Relaxed crystal structures

KCr2OsO6 (C2221), relaxed in r2SCAN:
{"group": "C222_1", "cell": {"a": 8.887, "b": 5.127, "c": 12.838}, "sites": [["K", "4b", 0, 0.6696, 0.25], ["Os", "4a", 0.3263, 0, 0], ["Cr", "4a", -0.005, 0, 0], ["Cr", "4a", 0.6626, 0, 0], ["O", "8c", 0.3291, 0.3325, 0.0787], ["O", "8c", 0.4943, 0.8358, 0.0777], ["O", "8c", 0.1607, 0.8325, 0.0789]]}

KCr2RuO6 (C2221), relaxed in r2SCAN:
{"group": "C222_1", "cell": {"a": 8.831, "b": 5.1, "c": 12.819}, "sites": [["K", "4b", 0, 0.6634, 0.25], ["Ru", "4a", 0.3286, 0, 0], ["Cr", "4a", -0.0007, 0, 0], ["Cr", "4a", 0.6666, 0, 0], ["O", "8c", 0.333, 0.3333, 0.0783], ["O", "8c", 0.4981, 0.8356, 0.0768], ["O", "8c", 0.1636, 0.8313, 0.0796]]}

KCr3O2N2 (R-3m), relaxed in r2SCAN:
{"group": "R-3m", "cell": {"a": 3.014, "c": 31.704}, "sites": [["K", "3a", 0, 0, 0], ["Cr", "3b", 0, 0, 0.5], ["Cr", "6c", 0, 0, 0.2386], ["N", "6c", 0, 0, 0.1304], ["O", "6c", 0, 0, 0.3951]]}

KCr5O2N4 (P-3m1), relaxed in r2SCAN:
{"group": "P-3m1", "cell": {"a": 3.003, "c": 15.195}, "sites": [["K", "1a", 0, 0, 0], ["Cr", "1b", 0, 0, 0.5], ["Cr", "2d", "1/3", "2/3", 0.3485], ["Cr", "2d", "2/3", "1/3", 0.1981], ["O", "2d", "1/3", "2/3", 0.1291], ["N", "2c", 0, 0, 0.2727], ["N", "2d", "2/3", "1/3", 0.4242]]}

K2Cr3As3 (Pm), relaxed in r2SCAN:
{"group": "Pm", "cell": {"a": 10.01, "b": 4.391, "c": 10.093, "beta": 119.6}, "sites": [["K", "1a", 0, 0, 0], ["K", "1a", 0.0077, 0, 0.6183], ["K", "1a", 0.3908, 0, 0.0061], ["K", "1b", 0.7987, 0.5, 0.2168], ["Cr", "1a", 0.3703, 0, 0.3433], ["Cr", "1a", 0.3807, 0, 0.636], ["Cr", "1a", 0.6541, 0, 0.6378], ["Cr", "1b", 0.2741, 0.5, 0.4484], ["Cr", "1b", 0.561, 0.5, 0.449], ["Cr", "1b", 0.5825, 0.5, 0.7568], ["As", "1a", 0.1337, 0, 0.3723], ["As", "1a", 0.6361, 0, 0.8865], ["As", "1a", 0.6373, 0, 0.377], ["As", "1b", 0.2917, 0.5, 0.2058], ["As", "1b", 0.3122, 0.5, 0.7176], ["As", "1b", 0.8058, 0.5, 0.7078]]}

K2Cr3As3 (Amm2), no spin, relaxed in r2SCAN:
{"group": "Amm2", "cell": {"a": 4.128, "b": 10.008, "c": 17.185}, "sites": [["K", "2a", 0, 0, 0], ["K", "2b", 0.5, 0, 0.2095], ["K", "4d", 0, 0.1927, 0.8067], ["Cr", "2a", 0, 0, 0.6102], ["Cr", "2b", 0.5, 0, 0.4639], ["Cr", "4d", 0, 0.1286, 0.4953], ["Cr", "4e", 0.5, 0.1335, 0.5859], ["As", "2a", 0, 0, 0.3727], ["As", "2b", 0.5, 0, 0.7044], ["As", "4d", 0, 0.2493, 0.1219], ["As", "4e", 0.5, 0.2478, 0.4568]]}
